Relaxed surfaces of CuGa2PS2 (I-4m2)

Miller indices refer to the conventional cell with roughly a = 3.8 Å, c = 15.9 Å. A slab's termination, or an adsorbate's site, needn't be the most stable one. Unless it was free, the lattice is the bulk crystal's, which may come from another functional.

A (001) slab (4 Cu, 8 Ga, 4 P and 8 S atoms), relaxed in r2SCAN+rVV10:
24
Lattice="5.3263 0 0 0 5.3263 0 0 0 30.1861" pbc="T T F"
Cu 0 0 8.069
S 1.478 1.478 8.31
S 3.849 3.849 8.31
Ga 2.663 0 9.69
Ga 0 2.663 9.69
P 4.005 1.321 11.078
P 1.321 4.005 11.078
Ga 2.663 2.663 12.436
Ga 0 0 12.461
S 1.336 1.336 13.801
S 3.99 3.99 13.801
Cu 2.663 0 15.093
Cu 0 2.663 15.093
S 3.999 1.327 16.385
S 1.327 3.999 16.385
Ga 2.663 2.663 17.725
Ga 0 0 17.751
P 1.342 1.342 19.109
P 3.984 3.984 19.109
Ga 2.663 0 20.496
Ga 0 2.663 20.496
S 4.141 1.186 21.876
S 1.186 4.141 21.876
Cu 2.663 2.663 22.117

A (001) slab (2 Cu, 4 Ga, 2 P and 4 S atoms), relaxed in r2SCAN+rVV10 with the first 4 atoms held:
12
Lattice="3.7662 0 0 0 3.7662 0 0 0 28.896" pbc="T T F"
Ga 0 0 12.451
S 0 1.883 13.803
Cu 1.883 1.883 15.093
S 1.883 0 16.383
Cu 0 0 7.308
S 0 1.883 8.226
Ga 1.883 1.883 9.686
P 1.883 0 11.03
Ga 0 0 17.789
P 0 1.883 19.117
Ga 1.883 1.883 20.561
S 1.883 0 21.833
